Relaxed structures: P-6m2 MoP(10-11) on Fm-3m Au(111)

6 cells of MoP(10-11) on 12 of Au(111), with [10-1-2] along [01-1]; the film is strained by +4.0% and +3.0% in the plane and −1.5% along its normal. The learned potential PET-MAD placed the film on the substrate, for up to three pairs of terminations. DFT then relaxed up to 6 Å on each side of the interface, with the rest of the substrate held and the rest of the film rigid, and the same atoms of each slab alone.

The interface (60 Au, 36 Mo and 36 P atoms), relaxed in r2SCAN+rVV10:
132
Lattice="-4.361 -7.5535 0 8.722 -5.0357 0 0 0 35.84" pbc="T T F"
Au 4.363 -10.913 6.68
Au 0.001 -8.396 6.68
Au 2.909 -8.396 6.68
Au 5.816 -8.396 6.68
Au -1.452 -5.878 6.68
Au 1.455 -5.878 6.68
Au 4.363 -5.878 6.68
Au 7.27 -5.878 6.68
Au 0.001 -3.36 6.68
Au 2.909 -3.36 6.68
Au 5.816 -3.36 6.68
Au 1.455 -0.842 6.68
Au 2.907 -10.075 9.108
Au -1.453 -7.558 9.108
Au 1.454 -7.558 9.108
Au 4.361 -7.558 9.108
Au -2.907 -5.04 9.108
Au 0 -5.04 9.108
Au 2.907 -5.04 9.108
Au 5.815 -5.04 9.108
Au -1.454 -2.522 9.108
Au 1.454 -2.522 9.108
Au 4.361 -2.522 9.108
Au 0 -0.004 9.108
Au 1.454 -9.232 11.479
Au 4.361 -9.232 11.479
Au -2.907 -6.714 11.479
Au 0 -6.714 11.479
Au 2.907 -6.714 11.479
Au 5.815 -6.714 11.479
Au -1.454 -4.196 11.479
Au 1.454 -4.196 11.479
Au 4.361 -4.196 11.479
Au 7.268 -4.196 11.479
Au 0 -1.679 11.479
Au 2.907 -1.679 11.479
Au 0.047 -8.381 13.764
Au 2.896 -8.38 13.814
Au 5.797 -8.431 13.775
Au -1.476 -5.822 13.844
Au 4.394 -5.849 13.844
Au 7.285 -5.787 13.799
Au 2.871 -3.374 13.834
Au 5.822 -3.361 13.839
Au 1.447 -5.875 13.935
Au 0.023 -3.349 13.877
Au 1.447 -0.881 13.879
Au 4.381 -10.893 13.987
Au -1.289 -7.571 16.038
Au 7.192 -7.443 16.016
Au 4.399 -7.619 16.092
Au 4.288 -2.524 16.087
Au 2.793 -9.937 16.26
Au -4.228 -7.625 16.304
Au 3.092 -5.07 16.266
Au -0.109 -4.968 16.286
Au 1.48 -7.406 16.382
Au 5.933 -4.95 16.37
Au 1.431 -2.622 16.517
Au 5.759 -10.142 16.555
Mo 0.943 -9.316 18.518
Mo -2.139 -7.605 18.547
Mo 4.532 -6.356 18.528
Mo -1.198 -3.131 18.54
Mo 3.855 -11.019 18.588
Mo 1.601 -4.674 18.581
P 5.096 -8.815 18.742
P 2.88 -2.492 18.735
P 2.165 -7.123 18.763
P -0.744 -5.521 18.791
P 5.814 -4.2 18.756
P -0.068 -0.886 18.785
Mo 3.298 -8.56 20.497
Mo 0.381 -6.9 20.509
Mo 6.898 -5.632 20.51
Mo -2.538 -5.205 20.528
Mo 4.004 -3.93 20.494
Mo 1.103 -2.27 20.524
P 3.801 -11.012 20.925
P 0.901 -9.345 20.879
P -2.006 -7.655 20.912
P 4.522 -6.399 20.885
P 1.631 -4.718 20.921
P -1.286 -3.039 20.909
Mo 2.047 -10.69 22.588
Mo -0.847 -9.013 22.588
Mo 5.683 -7.749 22.59
Mo -3.761 -7.333 22.602
Mo 2.783 -6.077 22.589
Mo -0.126 -4.394 22.6
P 3.304 -8.525 22.926
P 0.4 -6.841 22.931
P 6.94 -5.582 22.931
P -2.507 -5.157 22.936
P 4.03 -3.908 22.924
P 1.131 -2.221 22.934
Mo 4.464 -9.872 24.643
Mo 1.557 -8.194 24.643
Mo -1.351 -6.515 24.643
Mo 5.191 -5.256 24.643
Mo 2.284 -3.578 24.643
Mo -0.624 -1.899 24.643
P 2.08 -10.643 25.006
P -0.827 -8.964 25.006
P 5.715 -7.705 25.006
P -3.734 -7.286 25.006
P 2.807 -6.027 25.006
P -0.1 -4.348 25.006
Mo 3.958 -7.396 26.699
Mo 1.051 -5.717 26.699
Mo 7.592 -4.459 26.699
Mo -1.857 -4.039 26.699
Mo 4.685 -2.78 26.699
Mo 1.778 -1.101 26.699
P 4.466 -9.873 27.067
P 1.558 -8.194 27.067
P -1.349 -6.515 27.067
P 5.193 -5.257 27.067
P 2.285 -3.578 27.067
P -0.622 -1.899 27.067
Mo 2.705 -9.568 28.661
Mo -0.202 -7.89 28.661
Mo 6.339 -6.631 28.661
Mo -3.11 -6.211 28.661
Mo 3.432 -4.952 28.661
Mo 0.525 -3.274 28.661
P 3.975 -7.367 29.147
P 1.068 -5.689 29.147
P 7.609 -4.43 29.147
P -1.84 -4.01 29.147
P 4.702 -2.751 29.147
P 1.795 -1.073 29.147

The strained slab of P-6m2 MoP(10-11) alone (36 Mo and 36 P atoms), relaxed in r2SCAN+rVV10:
72
Lattice="-4.361 -7.5535 0 8.722 -5.0357 0 0 0 24" pbc="T T F"
Mo 3.806 -11.017 6.717
Mo 0.899 -9.338 6.717
Mo -2.008 -7.659 6.717
Mo 4.533 -6.401 6.717
Mo 1.626 -4.722 6.717
Mo -1.281 -3.043 6.717
P 5.081 -8.809 6.784
P 2.174 -7.13 6.784
P -0.734 -5.452 6.784
P 5.808 -4.193 6.784
P 2.901 -2.514 6.784
P -0.007 -0.836 6.784
Mo 3.283 -8.567 8.615
Mo 0.375 -6.889 8.615
Mo 6.917 -5.63 8.615
Mo -2.532 -5.21 8.615
Mo 4.01 -3.951 8.615
Mo 1.102 -2.273 8.615
P 3.813 -11.005 9.006
P 0.906 -9.327 9.006
P -2.001 -7.648 9.006
P 4.54 -6.389 9.006
P 1.633 -4.711 9.006
P -1.274 -3.032 9.006
Mo 2.053 -10.697 10.693
Mo -0.854 -9.018 10.693
Mo 5.688 -7.76 10.693
Mo -3.762 -7.34 10.693
Mo 2.78 -6.081 10.693
Mo -0.127 -4.403 10.693
P 3.309 -8.523 11.026
P 0.401 -6.844 11.026
P 6.943 -5.585 11.026
P -2.506 -5.165 11.026
P 4.036 -3.907 11.026
P 1.128 -2.228 11.026
Mo 4.459 -9.889 12.742
Mo 1.551 -8.21 12.742
Mo -1.356 -6.532 12.742
Mo 5.185 -5.273 12.742
Mo 2.278 -3.594 12.742
Mo -0.629 -1.916 12.742
P 2.075 -10.659 13.105
P -0.832 -8.981 13.105
P 5.709 -7.722 13.105
P -3.74 -7.302 13.105
P 2.802 -6.043 13.105
P -0.106 -4.365 13.105
Mo 3.953 -7.413 14.798
Mo 1.045 -5.734 14.798
Mo 7.587 -4.475 14.798
Mo -1.862 -4.056 14.798
Mo 4.679 -2.797 14.798
Mo 1.772 -1.118 14.798
P 4.46 -9.889 15.166
P 1.553 -8.211 15.166
P -1.354 -6.532 15.166
P 5.187 -5.273 15.166
P 2.28 -3.595 15.166
P -0.628 -1.916 15.166
Mo 2.7 -9.585 16.76
Mo -0.208 -7.906 16.76
Mo 6.334 -6.648 16.76
Mo -3.115 -6.228 16.76
Mo 3.426 -4.969 16.76
Mo 0.519 -3.29 16.76
P 3.97 -7.384 17.246
P 1.062 -5.705 17.246
P 7.604 -4.446 17.246
P -1.845 -4.027 17.246
P 4.696 -2.768 17.246
P 1.789 -1.089 17.246
